Relaxed surfaces of Ag3Pt (Pm-3m)

Miller indices refer to the conventional cell with roughly a = 4.0 Å. A slab's termination, or an adsorbate's site, needn't be the most stable one. Unless it was free, the lattice is the bulk crystal's, which may come from another functional.

A (111) slab (12 Ag and 4 Pt atoms), relaxed in RPBE:
16
Lattice="5.8514 0 0 2.9257 5.0675 0 0 0 21.5665" pbc="T T F"
Ag 1.471 0.849 7.168
Ag 4.381 0.849 7.168
Ag 2.926 3.369 7.168
Pt 5.851 3.378 7.328
Pt 2.926 1.689 9.585
Ag 5.851 1.672 9.6
Ag 4.374 4.231 9.6
Ag 7.329 4.231 9.6
Pt 0 0 11.981
Ag 2.926 0.017 11.967
Ag 1.478 2.525 11.967
Ag 4.374 2.525 11.967
Pt 5.851 3.378 14.239
Ag 1.455 0.84 14.398
Ag 4.397 0.84 14.398
Ag 2.926 3.388 14.398

A (111) slab with H added as an adsorbate (12 Ag, 1 H and 4 Pt atoms), relaxed in RPBE with the first 8 atoms held:
17
Lattice="5.8514 0 0 2.9257 5.0675 0 0 0 21.5665" pbc="T T F"
Ag 1.471 0.849 5.918
Ag 4.381 0.849 5.918
Ag 2.926 3.369 5.918
Pt 5.851 3.378 6.078
Pt 2.926 1.689 8.335
Ag 5.851 1.672 8.35
Ag 4.374 4.231 8.35
Ag 7.329 4.231 8.35
Ag 2.924 0.014 10.729
Ag 1.473 2.528 10.732
Ag 4.375 2.528 10.729
Pt 5.846 0.003 10.76
Pt 5.845 3.382 13.082
Ag 1.452 0.844 13.191
Ag 4.392 0.843 13.193
Ag 2.921 3.389 13.191
H 5.742 3.441 14.647

A (111) slab with H added as an adsorbate (12 Ag, 1 H and 4 Pt atoms), relaxed in RPBE with the first 8 atoms held:
17
Lattice="5.8514 0 0 2.9257 5.0675 0 0 0 21.5665" pbc="T T F"
Ag 1.471 0.849 5.918
Ag 4.381 0.849 5.918
Ag 2.926 3.369 5.918
Pt 5.851 3.378 6.078
Pt 2.926 1.689 8.335
Ag 5.851 1.672 8.35
Ag 4.374 4.231 8.35
Ag 7.329 4.231 8.35
Ag 2.925 0.018 10.738
Ag 1.473 2.528 10.722
Ag 4.373 2.525 10.738
Pt 2.943 5.058 10.752
Pt 5.866 3.37 13.092
Ag 1.468 0.828 13.18
Ag 4.409 0.833 13.187
Ag 2.943 3.382 13.18
H 6.683 2.898 14.379
